Relaxed surfaces of YLu2ScC3 (P2221)

Miller indices refer to the conventional cell with roughly a = 7.6 Å, b = 7.5 Å, c = 7.6 Å. A slab's termination, or an adsorbate's site, needn't be the most stable one. Unless it was free, the lattice is the bulk crystal's, which may come from another functional.

A (100) slab (48 C, 32 Lu, 16 Sc and 16 Y atoms), relaxed in r2SCAN+rVV10:
112
Lattice="7.5504 0 0 0 15.0461 0 0 0 30.6419" pbc="T T F"
Y 4.507 1.703 7.929
Y 3.043 5.82 7.929
Y 4.508 9.227 7.929
Y 3.043 13.342 7.929
C 3.775 3.762 8.834
C 3.775 11.285 8.835
Sc 1.571 3.396 9.302
Sc 5.98 4.127 9.302
Sc 1.57 10.919 9.302
Sc 5.98 11.651 9.302
C 3.774 0 9.532
C 6.457 1.957 9.523
C 1.093 5.566 9.523
C 3.776 7.523 9.532
C 6.459 9.481 9.523
C 1.092 13.088 9.523
Lu 1.51 0.307 10
Lu 6.041 7.216 10
Lu 1.513 7.832 10
Lu 6.038 14.737 10
C 3.774 0 11.041
C 3.777 7.523 11.041
Lu 4.106 2.255 11.051
Lu 3.444 5.268 11.051
Lu 4.107 9.779 11.052
Lu 3.443 12.79 11.052
C 1.874 2.857 11.402
C 5.677 4.666 11.402
C 1.874 10.379 11.402
C 5.676 12.19 11.402
Lu 7.181 2.28 11.802
Lu 0.369 5.243 11.802
Lu 7.182 9.803 11.803
Lu 0.369 12.766 11.803
C 0 0 12.221
C 0 7.523 12.221
Lu 2.26 0.271 13.013
Lu 5.29 7.252 13.013
Lu 2.26 7.795 13.012
Lu 5.291 14.774 13.012
C 4.684 2.018 13.383
C 2.866 5.505 13.383
C 4.683 9.542 13.383
C 2.867 13.027 13.383
Sc 2.219 3.406 13.579
Sc 5.331 4.117 13.579
Sc 2.22 10.928 13.58
Sc 5.331 11.641 13.58
C 0 3.762 13.93
C 0 11.285 13.93
Y 7.219 1.61 14.969
Y 0.331 5.913 14.969
Y 7.219 9.133 14.969
Y 0.332 13.436 14.969
C 1.888 0.764 15.321
C 5.663 6.759 15.321
C 1.887 8.287 15.321
C 5.663 14.282 15.321
Y 4.107 1.61 15.673
Y 3.444 5.913 15.673
Y 4.107 9.133 15.673
Y 3.444 13.436 15.673
C 3.775 3.762 16.712
C 3.775 11.285 16.712
Sc 1.556 3.405 17.062
Sc 5.995 4.118 17.062
Sc 1.556 10.929 17.063
Sc 5.994 11.64 17.063
C 6.643 2.019 17.259
C 0.908 5.504 17.259
C 6.641 9.542 17.259
C 0.909 13.028 17.259
Lu 1.515 0.272 17.629
Lu 6.035 7.251 17.629
Lu 1.515 7.794 17.629
Lu 6.035 14.775 17.629
C 3.775 0 18.421
C 3.775 7.523 18.421
Lu 4.144 2.28 18.839
Lu 3.407 5.243 18.839
Lu 4.144 9.803 18.84
Lu 3.406 12.767 18.84
C 1.901 2.856 19.24
C 5.649 4.667 19.24
C 1.901 10.381 19.24
C 5.649 12.189 19.24
C 7.549 0 19.601
Lu 7.218 2.256 19.59
Lu 0.332 5.267 19.59
C 0.002 7.523 19.601
Lu 7.219 9.778 19.59
Lu 0.331 12.791 19.59
Lu 2.263 0.309 20.642
Lu 5.288 7.214 20.642
Lu 2.265 7.83 20.642
Lu 5.285 14.739 20.642
C 7.549 0 21.11
C 4.867 1.958 21.119
C 2.684 5.565 21.119
C 0.001 7.523 21.11
C 4.869 9.48 21.119
C 2.682 13.089 21.119
Sc 2.205 3.396 21.34
Sc 5.345 4.128 21.34
Sc 2.205 10.919 21.34
Sc 5.346 11.65 21.34
C 0 3.762 21.807
C 0 11.285 21.808
Y 6.818 1.704 22.713
Y 0.732 5.819 22.713
Y 6.818 9.226 22.713
Y 0.732 13.343 22.713

A (010) slab (24 C, 16 Lu, 8 Sc and 8 Y atoms), relaxed in r2SCAN+rVV10:
56
Lattice="7.5504 0 0 0 7.6709 0 0 0 30.3461" pbc="T T F"
Lu 2.681 2.1 8.009
Lu 1.244 5.571 8.009
C 1.962 0 8.715
Y 7.27 0.471 9.219
Y 4.205 7.2 9.219
C 1.962 3.836 9.462
C 4.583 1.854 9.591
C 6.893 5.816 9.591
Lu 7.257 3.527 9.953
Lu 4.218 4.144 9.952
Sc 2.271 1.671 11.049
C 1.962 3.835 10.958
Sc 1.654 5.999 11.048
C 0.028 1.329 11.368
C 3.897 6.342 11.368
Sc 5.368 1.666 11.713
Sc 6.107 6.005 11.713
C 5.738 3.835 12.113
Lu 0.424 3.512 12.894
Lu 3.501 4.158 12.893
C 2.911 1.883 13.24
C 1.014 5.788 13.241
Y 0.412 0.404 13.583
Y 3.513 7.267 13.583
C 5.738 0 14.346
Lu 5.373 2.273 14.865
Lu 6.103 5.398 14.865
C 0.075 2.948 15.173
C 3.85 4.723 15.173
Lu 2.328 2.272 15.481
Lu 1.598 5.398 15.481
C 1.963 0 16
Y 7.289 0.404 16.763
Y 4.187 7.267 16.763
C 4.789 1.883 17.106
C 6.686 5.788 17.106
Lu 7.277 3.513 17.453
Lu 4.199 4.159 17.453
C 1.963 3.836 18.234
Sc 2.332 1.666 18.633
Sc 1.593 6.005 18.633
C 0.122 1.329 18.978
C 3.804 6.342 18.978
Sc 5.429 1.672 19.298
Sc 6.046 6 19.297
C 5.738 3.836 19.388
Lu 0.443 3.527 20.394
Lu 3.482 4.144 20.393
C 3.117 1.855 20.755
C 0.807 5.816 20.755
C 5.738 3.835 20.884
Y 0.43 0.471 21.127
Y 3.495 7.2 21.128
C 5.738 0 21.631
Lu 5.019 2.1 22.337
Lu 6.456 5.571 22.337

A (120) slab (48 C, 32 Lu, 16 Sc and 16 Y atoms), relaxed in r2SCAN+rVV10 with the first 42 atoms held:
112
Lattice="7.5504 0 0 0 17.0871 0 0 0 28.4513" pbc="T T F"
C 4.73 9.492 11.738
C 1.888 11.592 11.731
Sc 5.984 14.053 11.878
C 3.775 4.25 12.142
Y 7.21 7.904 12.107
Lu 1.534 4.975 12.159
Y 4.116 7.26 12.423
Y 0.341 16.715 12.651
Lu 5.309 1.913 12.915
C 0 2.638 12.932
Y 3.434 16.071 12.967
Sc 2.209 9.922 13.196
C 5.663 12.382 13.343
C 0.954 14.483 13.336
Lu 2.242 2.208 13.516
C 6.596 5.996 13.453
C 5.663 16.737 13.512
C 0 9.702 13.658
Lu 3.429 12.977 13.724
Sc 5.342 10.201 13.767
Lu 0.346 12.32 14.047
Lu 4.122 4.767 14.405
Lu 7.204 4.11 14.727
Sc 1.566 6.886 14.685
C 3.775 7.385 14.794
C 1.888 0.35 14.939
Lu 6.017 14.879 14.935
C 2.821 11.091 14.999
C 4.73 2.605 15.116
C 1.888 4.705 15.109
Sc 5.984 7.166 15.255
Y 7.21 1.017 15.484
C 3.775 14.449 15.519
Lu 1.534 15.174 15.537
Y 4.116 0.373 15.8
Y 0.341 9.827 16.029
Y 3.434 9.183 16.345
Lu 5.309 12.112 16.292
C 0 12.838 16.31
Sc 2.209 3.034 16.574
C 5.663 5.495 16.72
C 0.954 7.595 16.713
Lu 4.002 1.185 7.73
Sc 1.705 3.352 8.008
Lu 7.147 0.56 8.176
C 3.878 3.618 8.186
Lu 5.965 11.303 8.283
C 5.136 16.319 8.386
C 1.84 1.279 8.589
Sc 6.038 3.57 8.569
Lu 1.695 11.845 8.693
Y 7.23 14.595 8.736
C 3.793 10.769 8.902
Y 4.146 14.174 8.911
C 1.883 14.033 8.996
Y 3.88 5.803 9.118
Y 0.448 6.477 9.305
C 7.435 9.789 9.405
Lu 5.266 8.77 9.654
C 0.699 4.18 9.86
Sc 2.142 16.565 9.854
C 5.709 1.942 9.954
C 6.269 12.822 9.962
Lu 2.159 9.322 10.081
C 5.857 6.551 10.182
C 7.544 16.405 10.318
Lu 3.502 2.667 10.379
C 2.619 7.044 10.436
Sc 5.319 16.881 10.47
Lu 0.409 2.023 10.709
Lu 4.143 11.676 11.018
Sc 1.686 13.816 11.231
Lu 7.189 11.054 11.342
C 3.864 14.406 11.36
C 1.727 7.368 11.472
Lu 6.058 4.688 11.555
C 2.719 0.84 11.663
C 6.494 16.247 16.788
Lu 2.283 12.399 16.897
C 5.502 9.719 16.979
C 0.089 2.681 17.091
Lu 3.414 6.033 17.109
Sc 5.461 3.271 17.22
Lu 0.368 5.411 17.434
Lu 4.184 15.064 17.742
Sc 1.544 0.206 17.981
C 6.394 10.043 18.015
C 3.769 0.682 18.133
Lu 7.278 14.42 18.072
C 2.082 10.536 18.27
Lu 5.934 7.765 18.37
C 2.493 4.265 18.489
C 1.934 15.145 18.497
Sc 5.917 0.522 18.597
C 4.474 12.907 18.591
Lu 1.49 8.317 18.797
C 3.66 7.298 19.047
Y 4.223 10.61 19.147
Y 0.105 11.284 19.333
Y 0.371 2.913 19.54
C 5.658 3.054 19.456
C 0.017 6.318 19.549
Y 3.455 2.492 19.715
Lu 5.47 5.242 19.758
Sc 2.263 13.518 19.883
C 5.615 15.808 19.862
C 1.361 0.768 20.065
Lu 2.19 5.784 20.168
C 0.103 13.469 20.266
Lu 3.371 16.527 20.275
Sc 5.48 13.735 20.444
Lu 0.227 15.902 20.722

A (102) slab (48 C, 32 Lu, 16 Sc and 16 Y atoms), relaxed in r2SCAN+rVV10 with the first 40 atoms held:
112
Lattice="7.523 0 0 0 17.0992 0 0 0 28.5098" pbc="T T F"
C 1.946 9.051 11.699
Y 5.946 6.41 11.844
Lu 7.188 12.696 12.059
Y 1.577 15.603 12.16
C 3.762 16.59 12.266
Sc 4.079 13.224 12.355
Lu 0.335 3.834 12.694
Lu 5.263 1.599 12.917
Sc 3.444 4.391 12.931
C 0 0.969 12.993
Lu 2.26 10.805 13.241
C 5.577 3.89 13.367
C 0.795 6.049 13.39
C 5.577 8.208 13.412
C 6.729 14.599 13.39
Lu 2.26 1.293 13.539
Sc 3.444 7.708 13.848
C 0 11.129 13.786
Lu 5.263 10.499 13.862
Lu 0.335 8.264 14.085
Sc 4.079 15.974 14.424
C 3.762 12.607 14.514
Y 1.577 13.594 14.619
Lu 7.188 16.501 14.721
Y 5.946 5.688 14.936
C 4.659 0.941 15.083
C 1.946 3.048 15.08
C 2.864 9.49 15.083
C 1.946 15.933 15.087
Y 5.946 13.293 15.231
Lu 7.188 2.48 15.446
Y 1.577 5.387 15.548
Sc 4.079 3.007 15.742
C 3.762 6.373 15.653
Lu 0.335 10.717 16.081
Lu 5.263 8.481 16.305
Sc 3.444 11.273 16.319
C 0 7.852 16.381
Lu 2.26 0.589 16.628
C 5.577 15.09 16.799
Sc 4.11 2.378 7.916
Y 1.78 17.076 7.87
Lu 7.137 2.909 8.053
Y 5.882 9.271 8.151
C 5.19 4.345 8.334
Y 6.072 16.841 8.332
Y 1.784 8.765 8.508
C 3.863 16.684 8.49
C 1.902 2.164 8.575
Lu 7.203 5.944 8.748
C 1.954 6.529 8.783
C 3.819 9.93 8.929
Sc 4.13 6.293 9
C 7.44 10.801 9.366
Lu 0.501 14.116 9.428
Sc 3.87 14.764 9.472
Lu 5.292 11.85 9.616
C 5.719 1.575 9.78
C 6.198 7.725 9.84
Lu 2.21 4.043 9.862
C 0.633 16.351 9.908
Lu 2.156 11.3 10.093
C 5.855 14.021 10.164
Sc 3.551 0.835 10.376
C 0.035 4.418 10.485
Lu 5.301 3.707 10.552
C 2.61 13.589 10.598
Lu 0.422 1.44 10.682
Sc 4.12 9.077 10.999
C 3.804 5.696 11.154
Y 1.668 6.708 11.22
Lu 7.155 9.541 11.275
Y 6.014 15.933 11.546
C 2.859 2.629 11.717
C 4.767 11.141 11.724
C 1.793 13.097 11.671
C 6.713 4.349 16.741
C 0.866 12.941 16.752
Lu 2.316 8.171 16.909
C 5.417 10.91 16.912
C 0.042 0.999 17.193
Lu 5.352 0.296 17.276
Sc 3.436 14.682 17.322
Lu 0.365 15.156 17.465
C 3.786 2.366 17.815
Sc 4.141 5.66 17.808
Y 1.557 3.281 17.888
C 6.297 10.48 17.923
Lu 7.259 6.215 18.101
C 2.162 10.049 18.266
Y 5.894 12.817 18.509
Y 5.898 2.953 18.61
C 2.034 5.477 18.644
C 4.497 7.74 18.56
C 2.499 16.431 18.599
Sc 4.269 9.883 18.883
Y 1.617 12.28 18.89
Lu 0.105 9.238 19.051
C 3.665 13.579 19.216
Lu 0.385 0.607 19.526
Sc 3.442 1.1 19.63
C 0.039 14.419 19.626
C 5.604 0.533 19.671
C 5.496 4.875 19.894
Lu 5.47 15.435 19.894
Lu 2.322 7.223 20.083
C 1.557 2.657 20.154
C 0.105 7.241 20.224
Sc 3.327 4.186 20.326
Lu 2.151 14.974 20.276
Lu 5.452 7.004 20.569
Lu 0.319 4.72 20.721

A (100) slab (72 C, 48 Lu, 24 Sc and 24 Y atoms), relaxed in r2SCAN+rVV10 with the first 68 atoms held:
168
Lattice="7.5504 0 0 0 15.0461 0 0 0 38.3128" pbc="T T F"
Y 7.21 1.577 14.962
Y 0.341 5.946 14.962
Y 7.21 9.101 14.962
Y 0.341 13.469 14.962
C 1.888 0.795 15.321
C 5.663 6.729 15.321
C 1.888 8.318 15.321
C 5.663 14.252 15.321
Y 4.116 1.577 15.68
Y 3.434 5.946 15.68
Y 4.116 9.101 15.68
Y 3.434 13.469 15.68
C 3.775 3.762 16.611
C 3.775 11.285 16.611
Sc 1.566 3.444 17.011
Sc 5.984 4.079 17.011
Sc 1.566 10.967 17.011
Sc 5.984 11.602 17.011
C 6.596 1.946 17.268
C 0.954 5.577 17.268
C 6.596 9.469 17.268
C 0.954 13.1 17.268
Lu 1.534 0.335 17.616
Lu 6.017 7.188 17.616
Lu 1.534 7.858 17.616
Lu 6.017 14.711 17.616
C 3.775 0 18.259
C 3.775 7.523 18.259
Lu 4.122 2.26 18.79
Lu 3.429 5.263 18.79
Lu 4.122 9.783 18.79
Lu 3.429 12.786 18.79
C 1.888 2.864 19.156
C 5.663 4.659 19.156
C 1.888 10.387 19.156
C 5.663 12.182 19.156
Lu 7.204 2.26 19.523
Lu 0.346 5.263 19.523
Lu 7.204 9.783 19.523
Lu 0.346 12.786 19.523
C 0 0 20.054
C 0 7.523 20.054
Lu 2.242 0.335 20.697
Lu 5.309 7.188 20.697
Lu 2.242 7.858 20.697
Lu 5.309 14.711 20.697
C 4.73 1.946 21.045
C 2.821 5.577 21.045
C 4.73 9.469 21.045
C 2.821 13.1 21.045
Sc 2.209 3.444 21.301
Sc 5.342 4.079 21.301
Sc 2.209 10.967 21.301
Sc 5.342 11.602 21.301
C 0 3.762 21.701
C 0 11.285 21.701
Y 7.21 1.577 22.633
Y 0.341 5.946 22.633
Y 7.21 9.101 22.633
Y 0.341 13.469 22.633
C 1.888 0.795 22.992
C 5.663 6.729 22.992
C 1.888 8.318 22.992
C 5.663 14.252 22.992
Y 4.116 1.577 23.351
Y 3.434 5.946 23.351
Y 4.116 9.101 23.351
Y 3.434 13.469 23.351
Y 4.506 1.711 7.955
Y 3.045 5.812 7.955
Y 4.506 9.234 7.955
Y 3.044 13.335 7.955
C 3.775 3.762 8.87
C 3.775 11.285 8.87
Sc 1.569 3.394 9.34
Sc 5.982 4.129 9.34
Sc 1.569 10.916 9.34
Sc 5.982 11.653 9.34
C 3.775 0 9.543
C 3.775 7.523 9.543
C 6.461 1.96 9.553
C 1.089 5.563 9.553
C 6.462 9.484 9.553
C 1.088 13.085 9.553
Lu 1.511 0.307 10.014
Lu 6.04 7.216 10.014
Lu 1.511 7.831 10.014
Lu 6.039 14.738 10.014
C 3.775 0 11.051
Lu 4.109 2.256 11.085
Lu 3.442 5.267 11.085
C 3.776 7.523 11.051
Lu 4.109 9.78 11.085
Lu 3.442 12.79 11.085
C 1.873 2.853 11.444
C 5.677 4.67 11.444
C 1.873 10.375 11.444
C 5.677 12.194 11.444
Lu 7.172 2.278 11.831
Lu 0.378 5.245 11.831
Lu 7.172 9.801 11.831
Lu 0.378 12.768 11.831
C 0 0 12.248
C 0 7.523 12.248
Lu 2.259 0.29 13.016
Lu 5.292 7.233 13.016
Lu 2.259 7.813 13.016
Lu 5.292 14.756 13.016
C 4.733 2.003 13.394
C 2.817 5.52 13.394
C 4.733 9.526 13.394
C 2.817 13.043 13.394
Sc 2.216 3.41 13.631
Sc 5.334 4.113 13.631
Sc 2.216 10.933 13.631
Sc 5.334 11.636 13.631
C 0 3.762 14.004
C 0 11.285 14.004
C 3.775 3.762 24.309
C 3.775 11.285 24.309
Sc 1.559 3.41 24.682
Sc 5.991 4.113 24.682
Sc 1.559 10.933 24.682
Sc 5.991 11.636 24.682
C 6.593 2.003 24.919
C 0.958 5.52 24.919
C 6.592 9.526 24.919
C 0.958 13.044 24.919
Lu 1.516 0.29 25.297
Lu 6.034 7.233 25.297
Lu 1.516 7.813 25.297
Lu 6.034 14.756 25.297
C 3.775 0 26.065
C 3.775 7.523 26.065
Lu 4.153 2.278 26.482
Lu 3.397 5.245 26.482
Lu 4.154 9.801 26.482
Lu 3.397 12.768 26.482
C 1.902 2.852 26.869
C 5.649 4.671 26.869
C 1.902 10.376 26.869
C 5.648 12.193 26.869
Lu 7.217 2.257 27.228
Lu 0.334 5.267 27.228
Lu 7.217 9.779 27.228
Lu 0.333 12.79 27.228
C 0 0 27.262
C 0 7.523 27.262
Lu 2.264 0.308 28.299
Lu 5.286 7.215 28.299
Lu 2.265 7.83 28.299
Lu 5.286 14.739 28.299
C 0 0 28.77
C 4.864 1.961 28.76
C 2.687 5.562 28.76
C 0 7.523 28.77
C 4.864 9.483 28.76
C 2.686 13.086 28.76
Sc 2.206 3.393 28.973
Sc 5.344 4.13 28.973
Sc 2.206 10.917 28.973
Sc 5.344 11.653 28.973
C 0 3.762 29.443
C 0 11.285 29.443
Y 6.82 1.711 30.358
Y 0.731 5.812 30.358
Y 6.82 9.234 30.358
Y 0.73 13.335 30.358
